Relaxed structures: In0.0625Al0.9375As/AlAs0.25Sb0.75 on InP(001)

Each layer is strained to the substrate's lattice, and an alloy is one quasirandom cell.

A superlattice of the two layers (Al46As30In2Sb18), relaxed in r2SCAN:
96
Lattice="8.3226 0 0 0 8.3226 0 0 0 35.0287" pbc="T T T"
In 0 0.058 0.631
Al 0.029 4.081 0.613
Al 4.135 4.169 0.708
Al 4.159 8.317 0.758
As 6.266 4.149 2.02
As 2.057 4.148 2.069
As 2.144 0.003 2.159
As 6.178 0.004 2.151
Al 6.253 6.214 3.436
Al 2.089 2.092 3.47
Al 6.234 2.101 3.453
Al 2.07 6.222 3.454
As 4.165 2.092 4.822
As 8.319 2.082 4.813
As 4.165 6.225 4.794
As 8.319 6.236 4.817
Al 4.162 4.164 6.164
Al 8.322 4.158 6.178
Al 4.164 8.315 6.164
Al 8.32 8.322 6.177
As 2.095 4.161 7.519
As 6.227 4.161 7.519
As 2.083 8.32 7.542
As 6.239 8.319 7.542
Al 2.097 2.095 8.891
Al 6.225 2.094 8.887
Al 2.096 6.224 8.892
Al 6.226 6.225 8.888
As 8.319 2.178 10.204
As 8.319 6.141 10.2
As 4.165 2.083 10.282
As 4.165 6.237 10.28
Al 4.163 8.321 11.646
Al 4.17 4.161 11.659
Al 8.313 4.163 11.664
In 8.321 8.319 11.659
As 2.086 4.163 13.018
As 6.235 4.164 13.063
As 2.187 8.319 13.1
As 6.135 8.32 13.11
Al 2.1 2.096 14.398
Al 6.219 2.076 14.437
Al 2.11 6.225 14.412
Al 6.212 6.248 14.45
As 0.019 2.059 15.748
As 0.02 6.266 15.747
As 4.138 2.079 15.803
As 4.14 6.245 15.841
Al 0.008 4.166 17.069
Al 4.062 0.022 17.215
Al 4.151 4.142 17.162
Al 0.09 8.32 17.16
As 2.051 0.023 18.677
Sb 6.261 0.015 18.686
Sb 6.275 4.142 18.697
Sb 2.045 4.153 18.71
Al 1.979 1.98 20.212
Al 2.066 6.36 20.152
Al 6.359 2.072 20.312
Al 6.248 6.244 20.253
Sb 4.144 2.065 21.735
As 0.032 2.06 21.752
Sb 0.025 6.255 21.815
Sb 4.13 6.257 21.799
Al 0.003 0.129 23.279
Al 0.019 4.026 23.261
Al 4.162 0.033 23.375
Al 4.145 4.129 23.354
Sb 2.055 0.068 24.919
Sb 6.271 0.069 24.917
Sb 2.056 4.09 24.927
Sb 6.267 4.095 24.921
Al 2.062 6.245 26.406
Al 6.263 6.26 26.425
Al 2.076 2.073 26.62
Al 6.246 2.062 26.635
As 4.146 2.044 27.995
As 0.014 2.055 28.015
Sb 0.015 6.268 28.026
Sb 4.149 6.275 28.004
Al 4.157 4.036 29.42
Al 0.005 4.052 29.444
Al 0.092 0.113 29.545
Al 4.065 0.128 29.556
As 2.067 0.089 31.042
Sb 2.091 4.122 31.023
Sb 6.233 4.097 31.02
Sb 6.25 0.073 31.058
Al 2.105 6.36 32.433
Al 6.21 6.233 32.536
Al 2.005 2.016 32.614
Al 6.335 2.101 32.725
Sb 0.028 6.163 34.025
As 0.038 2.162 34.101
Sb 4.128 6.268 34.135
Sb 4.14 2.061 34.183
